Relaxed surfaces of Y2Zr2N3 (R-3m)

Miller indices refer to the conventional cell with roughly a = 3.4 Å, c = 32.1 Å. A slab's termination, or an adsorbate's site, needn't be the most stable one. Unless it was free, the lattice is the bulk crystal's, which may come from another functional.

A (0 1 -1 14) slab (18 N, 12 Y and 12 Zr atoms, net moment 2.2 μB), relaxed in r2SCAN:
42
Lattice="3.363 0 0 0 17.474 0 0 0 25.9933" pbc="T T F"
Y 0 8.686 7.883
Zr 1.682 17.414 8.011
N 1.682 10.152 8.356
N 0 16.549 8.802
Y 0 11.789 8.965
Zr 1.682 2.835 9.091
N 0 4.204 9.305
N 1.682 13.416 9.612
Y 1.682 6.057 9.691
N 0 7.723 9.972
Zr 0 14.83 9.962
Zr 0 0.526 10.714
Y 1.682 9.411 10.667
N 1.682 2.162 11.154
N 0 11.082 11.166
Y 0 3.812 11.665
Zr 1.682 12.541 11.707
N 1.682 5.514 11.972
Y 0 7.162 12.509
Zr 1.682 15.914 12.658
N 1.682 8.814 12.994
N 0 17.39 13
Zr 0 10.291 13.335
Y 1.682 1.568 13.485
N 0 3.216 14.021
Y 1.682 4.919 14.328
Zr 0 13.664 14.286
N 0 6.569 14.839
N 1.682 15.123 14.827
Zr 1.682 8.204 15.279
Y 0 16.793 15.327
N 1.682 1.008 16.021
Zr 1.682 11.374 16.031
Y 0 2.674 16.302
N 0 12.788 16.382
N 1.682 4.526 16.689
Zr 0 5.896 16.902
Y 1.682 14.415 17.029
N 1.682 9.656 17.192
N 0 16.053 17.637
Zr 0 8.791 17.982
Y 1.682 0.045 18.11

A (0 1 -1 17) slab (21 N, 14 Y and 14 Zr atoms, net moment 2.9 μB), relaxed in r2SCAN:
49
Lattice="3.363 0 0 1.6815 19.8241 0 0 0 26.2392" pbc="T T F"
Y 3.363 11.701 7.611
Zr 1.682 5.714 8.25
N 1.682 13.114 8.219
Zr 3.363 0.61 8.559
N 3.363 7.075 8.576
Y 3.363 14.693 8.976
Y 1.682 8.9 9.147
N 3.363 19.454 9.194
N 3.363 10.546 9.595
N 1.682 16.263 9.761
Zr 3.363 3.306 9.899
N 1.682 4.847 10.163
Zr 3.363 17.647 10.222
Y 1.682 12.164 10.453
Y 3.363 6.518 10.919
N 3.363 13.788 11.1
Zr 1.682 0.902 11.333
N 1.682 8.148 11.359
Zr 1.682 15.195 11.771
N 3.363 2.454 11.92
Y 3.363 9.746 12.066
Y 1.682 4.065 12.545
N 1.682 11.347 12.71
Zr 1.682 18.429 13.037
N 3.363 5.702 13.12
Zr 3.363 12.8 13.202
N 1.682 0.057 13.529
Y 1.682 7.339 13.694
Y 3.363 1.658 14.173
N 3.363 8.95 14.319
Zr 3.363 16.033 14.469
N 1.682 3.256 14.88
Zr 1.682 10.502 14.906
N 1.682 17.441 15.139
Y 3.363 4.886 15.32
Y 3.363 19.064 15.786
Zr 1.682 13.581 16.017
N 1.682 6.558 16.076
Zr 3.363 8.098 16.34
N 3.363 14.966 16.478
N 3.363 0.858 16.644
N 1.682 11.774 17.045
Y 1.682 2.504 17.092
Y 1.682 16.535 17.263
N 3.363 4.329 17.663
Zr 3.363 10.794 17.68
Zr 1.682 5.69 17.989
N 3.363 18.115 18.02
Y 1.682 19.527 18.628

A (0 1 -1 11) slab (15 N, 10 Y and 10 Zr atoms, net moment 3.7 μB), relaxed in r2SCAN:
35
Lattice="3.363 0 0 1.6815 15.3184 0 0 0 25.1898" pbc="T T F"
Zr 1.682 5.392 7.787
N 3.363 6.735 7.826
Y 1.682 8.722 8.138
N 3.363 10.307 8.382
Y 1.682 12.018 8.751
N 3.363 13.767 9.124
Zr 1.682 15.104 9.557
N 1.682 4.793 9.813
Zr 3.363 3.175 9.864
Y 3.363 6.612 10.268
N 1.682 8.262 10.398
Y 3.363 9.973 10.782
N 1.682 11.649 11.058
Zr 3.363 13.183 11.381
Zr 1.682 1.35 11.847
N 3.363 2.926 12.024
Y 1.682 4.58 12.321
N 3.363 6.272 12.595
Y 1.682 7.963 12.869
N 3.363 9.618 13.166
Zr 1.682 11.194 13.343
Zr 1.682 14.679 13.808
N 1.682 0.895 14.132
Y 3.363 2.571 14.408
N 1.682 4.282 14.792
Y 3.363 5.932 14.922
Zr 3.363 9.368 15.326
N 1.682 7.75 15.376
Zr 3.363 12.758 15.633
N 1.682 14.095 16.066
Y 1.682 0.525 16.438
N 3.363 2.236 16.808
Y 1.682 3.822 17.052
N 3.363 5.809 17.364
Zr 1.682 7.151 17.403

A (0 1 -1 20) slab (24 N, 16 Y and 16 Zr atoms, net moment 6.7 μB), relaxed in r2SCAN:
56
Lattice="3.363 0 0 0 22.3072 0 0 0 26.8214" pbc="T T F"
Y 0 10.434 7.64
Zr 1.682 4.424 7.805
N 0 5.753 8.256
N 1.682 11.801 8.351
Y 1.682 7.514 8.956
Zr 0 1.9 9.15
Y 0 13.322 9.22
Zr 1.682 19.089 9.21
N 0 9.134 9.529
N 1.682 3.393 9.708
N 0 18.082 9.802
N 1.682 14.833 10.12
Y 0 4.998 10.529
Y 1.682 10.683 10.504
Zr 0 16.188 10.674
Zr 1.682 21.735 10.728
N 0 0.866 11.137
N 1.682 6.613 11.111
N 0 12.256 11.269
Y 0 8.144 11.928
Y 1.682 2.485 11.96
Zr 1.682 13.615 12.04
Zr 0 19.192 11.995
N 0 4.04 12.667
N 1.682 9.699 12.698
N 1.682 20.698 12.692
Zr 0 11.111 13.287
Y 1.682 5.626 13.374
Y 0 22.253 13.448
Zr 1.682 16.768 13.535
N 0 7.181 14.129
N 0 18.18 14.124
N 1.682 1.531 14.155
Zr 1.682 8.686 14.826
Zr 0 14.264 14.781
Y 0 3.087 14.862
Y 1.682 19.735 14.894
N 1.682 15.623 15.552
N 1.682 4.705 15.684
N 0 21.266 15.71
Zr 0 6.144 16.093
Zr 1.682 11.691 16.148
Y 1.682 0.574 16.292
Y 0 17.196 16.318
N 0 13.046 16.702
N 1.682 9.797 17.02
N 0 2.179 17.113
N 1.682 18.745 17.293
Zr 0 8.79 17.611
Y 1.682 14.557 17.602
Zr 1.682 3.672 17.672
Y 0 20.365 17.865
N 0 16.077 18.47
N 1.682 22.126 18.566
Zr 0 1.148 19.016
Y 1.682 17.444 19.182

A (0 1 -1 20) slab (24 N, 16 Y and 16 Zr atoms, net moment 9.8 μB), relaxed in r2SCAN:
56
Lattice="3.363 0 0 0 22.3072 0 0 0 29.6031" pbc="T T F"
Zr 0 14.168 7.788
N 1.682 15.458 8.241
Zr 1.682 11.581 9.104
Y 0 17.245 9.083
N 0 13.06 9.66
N 1.682 18.717 9.782
Zr 0 9.113 10.522
Y 1.682 14.631 10.529
Y 0 20.236 10.608
N 1.682 10.524 11.081
N 0 16.194 11.134
N 1.682 21.822 11.473
Y 0 12.099 11.899
Zr 1.682 6.576 11.953
Y 1.682 17.703 11.973
Zr 0 0.68 12.245
N 0 7.999 12.496
N 1.682 13.643 12.659
N 0 19.237 12.731
Y 1.682 9.598 13.337
Zr 0 3.996 13.399
Y 0 15.174 13.416
Zr 1.682 20.616 13.462
N 1.682 5.486 13.899
N 0 11.143 14.098
N 1.682 16.693 14.181
Zr 1.682 1.621 14.846
Y 0 7.089 14.768
Y 1.682 12.676 14.835
Zr 0 18.145 14.757
N 0 3.072 15.422
N 1.682 8.622 15.505
N 0 14.279 15.704
Zr 0 21.456 16.141
Y 1.682 4.592 16.187
Zr 1.682 15.769 16.204
Y 0 10.167 16.267
N 1.682 0.529 16.872
N 0 6.123 16.944
N 1.682 11.766 17.107
Zr 1.682 19.085 17.358
Y 0 2.062 17.63
Zr 0 13.19 17.65
Y 1.682 7.666 17.704
N 0 20.25 18.13
N 1.682 3.572 18.469
N 0 9.241 18.522
Y 1.682 21.836 18.995
Y 0 5.134 19.074
Zr 1.682 10.653 19.081
N 0 1.048 19.821
N 1.682 6.706 19.943
Y 1.682 2.52 20.52
Zr 0 8.184 20.499
N 0 4.307 21.362
Zr 1.682 5.598 21.815

A (0 1 -1 26) slab (27 N, 18 Y and 18 Zr atoms, net moment 16.9 μB), relaxed in r2SCAN:
63
Lattice="3.363 0 0 0 27.5271 0 0 0 29.7871" pbc="T T F"
Zr 0 11.515 7.864
N 1.682 12.757 8.458
Zr 1.682 8.831 8.903
Y 0 14.424 9.452
N 0 10.234 9.62
Zr 0 6.21 10.014
N 1.682 15.831 10.276
N 1.682 7.568 10.738
Y 1.682 11.716 10.655
Zr 1.682 3.531 11.13
Y 0 17.264 11.186
N 0 13.206 11.419
Y 0 9.046 11.745
N 0 4.88 11.842
N 1.682 18.854 12.087
Zr 0 0.827 12.257
Y 1.682 14.651 12.391
N 1.682 10.516 12.663
N 1.682 2.185 12.948
Y 1.682 6.369 12.856
Zr 0 19.96 12.865
N 0 16.119 13.245
Zr 1.682 25.633 13.393
Y 0 11.985 13.588
N 0 7.824 13.785
Y 0 3.678 13.971
Zr 1.682 17.459 14.073
N 0 27.006 14.076
N 1.682 13.475 14.57
Zr 0 22.876 14.583
Y 1.682 9.285 14.702
N 1.682 5.133 14.894
Y 1.682 0.98 15.085
Zr 0 14.916 15.204
N 1.682 24.317 15.217
N 0 10.786 15.711
Zr 1.682 20.333 15.714
Y 0 6.587 15.816
N 0 2.441 16.002
Y 0 25.808 16.199
Zr 1.682 12.159 16.394
N 0 21.673 16.542
N 1.682 8.08 16.839
Y 1.682 3.896 16.931
Zr 0 17.832 16.922
N 1.682 27.276 17.124
Y 1.682 23.141 17.396
Zr 0 9.438 17.53
N 1.682 18.938 17.7
N 0 5.385 17.945
Y 0 1.219 18.042
N 0 24.586 18.368
Y 0 20.528 18.601
Zr 1.682 6.734 18.657
N 1.682 2.697 19.049
Y 1.682 26.076 19.132
N 1.682 21.961 19.511
Zr 0 4.055 19.773
N 0 0.031 20.167
Y 0 23.368 20.335
Zr 1.682 1.434 20.884
N 1.682 25.035 21.329
Zr 0 26.277 21.923

A (0 1 -1 23) slab (24 N, 16 Y and 16 Zr atoms, net moment 12.8 μB), relaxed in r2SCAN:
56
Lattice="3.363 0 0 1.6815 24.8836 0 0 0 29.0814" pbc="T T F"
Zr 3.363 12.712 7.815
N 1.682 13.975 8.348
Zr 1.682 10.067 8.983
Y 3.363 15.698 9.275
N 3.363 11.506 9.626
N 1.682 17.136 10.038
Zr 3.363 7.512 10.233
Y 1.682 13.031 10.59
N 1.682 8.9 10.884
Y 3.363 18.604 10.913
N 3.363 14.549 11.284
Zr 1.682 4.897 11.498
Y 3.363 10.426 11.809
N 1.682 20.188 11.839
N 3.363 6.282 12.127
Y 1.682 16.019 12.197
N 1.682 11.935 12.658
Zr 3.363 21.298 12.655
Zr 3.363 2.269 12.767
N 3.363 17.499 12.983
Y 1.682 7.819 13.066
N 1.682 3.658 13.391
Y 3.363 13.436 13.515
Zr 1.682 18.837 13.757
N 3.363 9.315 13.915
Zr 3.363 24.461 14.079
Y 3.363 5.203 14.324
N 1.682 14.954 14.441
N 3.363 1.06 14.641
Y 1.682 10.811 14.758
Zr 3.363 16.437 15.003
N 1.682 6.699 15.166
Zr 1.682 22.061 15.324
Y 1.682 2.579 15.567
N 3.363 12.356 15.69
Y 3.363 8.195 16.015
N 3.363 23.399 16.098
Zr 1.682 13.745 16.314
N 3.363 4.08 16.424
Zr 3.363 19.6 16.426
Y 1.682 24.878 16.885
N 1.682 9.732 16.954
N 1.682 20.71 17.243
Y 1.682 5.589 17.272
Zr 3.363 11.118 17.583
N 1.682 1.465 17.797
N 3.363 7.115 18.197
Y 3.363 22.294 18.168
Y 3.363 2.984 18.492
Zr 1.682 8.502 18.849
N 1.682 23.762 19.043
N 1.682 4.509 19.456
Y 1.682 0.317 19.807
Zr 3.363 5.947 20.099
N 3.363 2.039 20.734
Zr 1.682 3.302 21.266
